Relaxed point defects in SnS (Cmcm)

Each is one defect in a periodic cell, named by the atoms that it adds and removes. Nearby atoms may have rearranged, and its site needn't be the most stable one. Unless it was free, the lattice is the bulk crystal's, which may come from another functional.

Br in place of one S atom (BrS23Sn24, charge +1), relaxed in r2SCAN+rVV10:
48
Lattice="0 -11.5654 0 -6.0932 -5.7827 8.126 -6.0932 -5.7827 -8.126" pbc="T T T"
Sn -6.52 -16.123 -7.115
Br -6.011 -13.325 -7.119
S -8.15 -15.525 -5.102
S -6.107 -9.725 -5.087
Sn -5.762 -7.186 -5.088
S -4.093 -3.885 -5.074
Sn -8.009 -12.959 -4.851
Sn -4.4 -10.212 -3.057
S -8.042 -7.639 -3.084
Sn -2.366 -4.392 -3.085
Sn -6.374 -15.957 -3.031
S -6.078 -13.392 -3.042
Sn -8.457 -10.176 -3.017
S -3.992 -7.642 -3.037
Sn -1.921 -7.181 -1.252
Sn -9.722 -18.681 -1.083
S -8.144 -15.508 -1.012
Sn -3.756 -12.956 -1.005
Sn -7.797 -12.947 -0.981
S -10.184 -9.666 -1.036
S -6.143 -9.728 -1.035
S -2.061 -9.746 -1.002
Sn -5.801 -7.173 -0.981
S -4.093 -3.937 -1.03
S -8.03 -19.185 1.006
Sn -6.398 -15.974 1.008
Sn -10.402 -15.942 1.012
S -10.104 -13.38 1.005
S -6.021 -13.417 1.009
S -1.971 -13.374 1.01
Sn -8.479 -10.168 1.009
Sn -4.418 -10.185 1.01
S -4.034 -7.634 1.009
Sn -2.342 -4.395 1.009
S -8.142 -15.505 3.029
Sn -3.754 -12.955 3.029
Sn -7.801 -12.943 3.005
Sn -5.801 -7.168 3.007
Sn -9.73 -18.683 3.109
S -6.146 -9.725 3.057
S -4.095 -3.938 3.054
Sn -6.377 -15.955 5.059
S -6.08 -13.39 5.055
Sn -4.404 -10.211 5.078
S -8.045 -7.637 5.097
S -3.994 -7.64 5.05
S -6.108 -9.72 7.108
Sn -5.762 -7.182 7.114

Br in place of one S atom (BrS23Sn24, charge +1), relaxed in HSE06:
48
Lattice="0 -11.5654 0 -6.0932 -5.7827 8.126 -6.0932 -5.7827 -8.126" pbc="T T T"
Sn -6.541 -16.105 -7.115
Br -5.997 -13.335 -7.12
S -8.156 -15.525 -5.098
S -4.09 -15.445 -5.074
S -6.1 -9.713 -5.083
Sn -5.755 -7.194 -5.092
Sn -8.008 -12.969 -4.844
Sn -4.41 -10.206 -3.052
S -8.041 -7.639 -3.083
Sn -2.365 -4.379 -3.093
Sn -6.38 -15.946 -3.029
S -6.082 -13.394 -3.04
Sn -8.458 -10.161 -3.014
S -3.993 -7.651 -3.036
Sn -1.919 -7.189 -1.26
Sn -9.722 -18.69 -1.087
S -10.182 -21.225 -1.032
S -8.147 -15.503 -1.011
Sn -7.788 -12.954 -0.979
Sn -3.744 -12.958 -1.002
S -6.142 -9.725 -1.031
S -2.064 -9.744 -1.006
Sn -5.802 -7.183 -0.975
S -4.091 -3.93 -1.031
S -8.04 -19.189 1.006
Sn -6.405 -15.968 1.01
Sn -10.413 -15.935 1.01
S -10.101 -13.387 1.007
S -6.021 -13.424 1.008
S -1.968 -13.372 1.01
Sn -8.478 -10.164 1.009
Sn -4.421 -10.179 1.01
S -4.046 -7.641 1.009
Sn -2.34 -4.386 1.009
S -8.148 -15.503 3.031
Sn -7.789 -12.954 3.004
Sn -3.744 -12.959 3.027
Sn -5.801 -7.182 3.002
Sn -9.727 -18.693 3.112
S -6.144 -9.725 3.053
S -4.09 -3.931 3.053
Sn -6.38 -15.945 5.049
S -6.084 -13.393 5.057
Sn -4.413 -10.204 5.072
S -8.044 -7.641 5.098
S -3.994 -7.649 5.05
S -6.102 -9.712 7.106
Sn -5.754 -7.193 7.117

Br in place of one S atom (BrS23Sn24, atomic moments summing to 0.5 μB), relaxed in HSE06:
48
Lattice="0 -11.5654 0 -6.0932 -5.7827 8.126 -6.0932 -5.7827 -8.126" pbc="T T T"
Sn -6.503 -16.134 -7.118
Br -6.021 -13.156 -7.117
S -8.153 -15.561 -5.123
S -6.108 -9.765 -5.1
Sn -5.793 -7.21 -5.125
S -4.094 -3.896 -5.08
Sn -8.025 -12.974 -4.87
S -8.039 -19.185 -3.09
Sn -4.405 -10.2 -3.053
Sn -2.37 -4.373 -3.081
Sn -6.385 -15.942 -3.047
S -6.089 -13.387 -3.05
Sn -8.462 -10.153 -3.028
S -3.993 -7.641 -3.032
Sn -1.932 -7.192 -1.235
Sn -9.743 -18.698 -1.085
S -8.137 -15.501 -1.012
Sn -7.788 -12.951 -0.989
Sn -3.731 -12.951 -0.994
S -2.062 -9.775 -0.983
S -10.187 -9.677 -1.023
S -6.131 -9.734 -1.033
Sn -5.796 -7.186 -0.983
S -4.084 -3.938 -1.024
S -8.049 -19.184 1.008
Sn -10.423 -15.957 1.008
Sn -6.383 -15.955 1.009
S -10.119 -13.382 1.009
S -6.021 -13.405 1.008
S -1.965 -13.375 1.012
Sn -8.476 -10.167 1.009
Sn -4.377 -10.166 1.01
S -4.037 -7.606 1.01
Sn -2.303 -4.431 1.01
S -8.138 -15.503 3.033
Sn -7.791 -12.954 3.013
Sn -3.733 -12.952 3.02
Sn -5.796 -7.187 3.009
S -4.086 -3.941 3.047
Sn -9.747 -18.7 3.111
S -6.133 -9.735 3.055
S -3.994 -7.639 5.047
S -8.041 -19.189 5.106
Sn -6.385 -15.94 5.062
S -6.089 -13.386 5.066
Sn -4.407 -10.198 5.073
S -6.109 -9.76 7.124
Sn -5.787 -7.206 7.149
